Relaxed structures from a DFT study of Si3Ge (P-4m2) with Bi on 2.08% of the Ge sites (2.5×10²⁰ cm⁻³); ordered alloy, periodic array of neutral dopants, at the undoped r2SCAN lattice

They can include metastable forms, forms that only their symmetry keeps from distorting, and reference structures, such as a clean host or a free molecule. Many lattices were held, and may come from another functional.

A doped cell (1 Bi, 47 Ge and 144 Si atoms), relaxed in r2SCAN on the undoped crystal's lattice:
192
Lattice="15.5421 0 0 0 15.5421 0 0 0 16.4779" pbc="T T T"
Bi 0 0 0
Ge 3.932 0 0.017
Ge 7.771 0 0.003
Ge 11.611 0 0.017
Ge 3.892 3.892 0
Ge 7.771 3.886 0
Ge 11.65 3.892 0
Ge 3.886 7.771 0
Ge 7.771 7.771 0
Ge 11.656 7.771 0
Ge 3.892 11.65 0
Ge 11.65 11.65 0
Ge 7.771 11.656 0
Si 7.771 1.945 1.404
Si 3.892 1.954 1.405
Si 11.65 1.954 1.405
Si 0 5.846 1.411
Si 3.888 5.831 1.406
Si 7.771 5.828 1.404
Si 11.654 5.831 1.406
Si 0 9.696 1.411
Si 3.888 9.711 1.406
Si 7.771 9.714 1.404
Si 11.654 9.711 1.406
Si 3.892 13.588 1.405
Si 7.771 13.597 1.404
Si 11.65 13.588 1.405
Si 0 2.132 1.544
Si 0 13.41 1.544
Si 1.948 5.832 2.748
Si 5.829 5.828 2.747
Si 9.713 5.828 2.747
Si 13.595 5.832 2.748
Si 1.948 9.71 2.748
Si 5.829 9.714 2.747
Si 9.713 9.714 2.747
Si 13.595 9.71 2.748
Si 5.831 1.946 2.752
Si 9.711 1.946 2.752
Si 1.979 1.962 2.789
Si 13.563 1.962 2.789
Si 1.979 13.58 2.789
Si 5.831 13.596 2.752
Si 9.711 13.596 2.752
Si 13.563 13.58 2.789
Si 1.944 0 4.104
Si 5.829 0 4.088
Si 9.714 0 4.088
Si 13.598 0 4.104
Si 1.955 3.907 4.115
Si 5.829 3.889 4.093
Si 9.714 3.889 4.093
Si 13.587 3.907 4.115
Si 1.948 7.771 4.093
Si 5.827 7.771 4.086
Si 9.715 7.771 4.086
Si 13.594 7.771 4.093
Si 1.955 11.635 4.115
Si 13.587 11.635 4.115
Si 5.829 11.653 4.093
Si 9.714 11.653 4.093
Ge 0 0 5.503
Ge 3.893 0 5.501
Ge 7.771 0 5.49
Ge 11.649 0 5.501
Ge 0 3.89 5.502
Ge 3.896 3.895 5.511
Ge 7.771 3.888 5.495
Ge 11.646 3.895 5.511
Ge 0 7.771 5.485
Ge 3.89 7.771 5.496
Ge 7.771 7.771 5.481
Ge 11.652 7.771 5.496
Ge 3.896 11.647 5.511
Ge 11.646 11.647 5.511
Ge 0 11.653 5.502
Ge 7.771 11.654 5.495
Si 0 1.946 6.902
Si 3.889 1.944 6.902
Si 7.771 1.943 6.893
Si 11.653 1.944 6.902
Si 0 5.836 6.898
Si 3.892 5.836 6.908
Si 7.771 5.836 6.89
Si 11.65 5.836 6.908
Si 0 9.707 6.898
Si 3.892 9.706 6.908
Si 7.771 9.706 6.89
Si 11.65 9.706 6.908
Si 0 13.596 6.902
Si 3.889 13.598 6.902
Si 7.771 13.599 6.893
Si 11.653 13.598 6.902
Si 1.945 1.945 8.239
Si 5.833 1.943 8.239
Si 9.709 1.943 8.239
Si 13.598 1.945 8.239
Si 1.943 5.833 8.239
Si 5.837 5.837 8.239
Si 9.705 5.837 8.239
Si 13.6 5.833 8.239
Si 1.943 9.709 8.239
Si 5.837 9.705 8.239
Si 9.705 9.705 8.239
Si 13.6 9.709 8.239
Si 1.945 13.598 8.239
Si 5.833 13.6 8.239
Si 9.709 13.6 8.239
Si 13.598 13.598 8.239
Si 1.946 0 9.576
Si 5.836 0 9.58
Si 9.707 0 9.58
Si 13.596 0 9.576
Si 1.944 3.889 9.576
Si 5.836 3.892 9.57
Si 9.706 3.892 9.57
Si 13.598 3.889 9.576
Si 1.943 7.771 9.585
Si 5.836 7.771 9.588
Si 9.706 7.771 9.588
Si 13.599 7.771 9.585
Si 1.944 11.653 9.576
Si 5.836 11.65 9.57
Si 9.706 11.65 9.57
Si 13.598 11.653 9.576
Ge 0 0 10.975
Ge 3.89 0 10.975
Ge 7.771 0 10.992
Ge 11.653 0 10.975
Ge 0 3.893 10.977
Ge 3.895 3.896 10.967
Ge 7.771 3.89 10.981
Ge 11.647 3.896 10.967
Ge 0 7.771 10.988
Ge 3.888 7.771 10.983
Ge 7.771 7.771 10.996
Ge 11.654 7.771 10.983
Ge 0 11.649 10.977
Ge 3.895 11.646 10.967
Ge 11.647 11.646 10.967
Ge 7.771 11.652 10.981
Si 0 1.944 12.374
Si 7.771 1.948 12.385
Si 3.907 1.955 12.363
Si 11.635 1.955 12.363
Si 0 5.829 12.39
Si 3.889 5.829 12.385
Si 7.771 5.827 12.392
Si 11.653 5.829 12.385
Si 0 9.714 12.39
Si 3.889 9.714 12.385
Si 7.771 9.715 12.392
Si 11.653 9.714 12.385
Si 0 13.598 12.374
Si 3.907 13.587 12.363
Si 7.771 13.594 12.385
Si 11.635 13.587 12.363
Si 5.832 1.948 13.73
Si 9.71 1.948 13.73
Si 1.962 1.979 13.689
Si 13.58 1.979 13.689
Si 1.946 5.831 13.726
Si 5.828 5.829 13.731
Si 9.714 5.829 13.731
Si 13.596 5.831 13.726
Si 1.946 9.711 13.726
Si 5.828 9.713 13.731
Si 9.714 9.713 13.731
Si 13.596 9.711 13.726
Si 1.962 13.563 13.689
Si 5.832 13.595 13.73
Si 9.71 13.595 13.73
Si 13.58 13.563 13.689
Si 2.132 0 14.934
Si 13.41 0 14.934
Si 5.846 0 15.067
Si 9.696 0 15.067
Si 1.954 3.892 15.073
Si 5.831 3.888 15.072
Si 9.711 3.888 15.072
Si 13.588 3.892 15.073
Si 1.945 7.771 15.073
Si 5.828 7.771 15.074
Si 9.714 7.771 15.074
Si 13.597 7.771 15.073
Si 1.954 11.65 15.073
Si 13.588 11.65 15.073
Si 5.831 11.654 15.072
Si 9.711 11.654 15.072
Ge 0 3.932 16.461
Ge 0 7.771 16.475
Ge 0 11.611 16.461
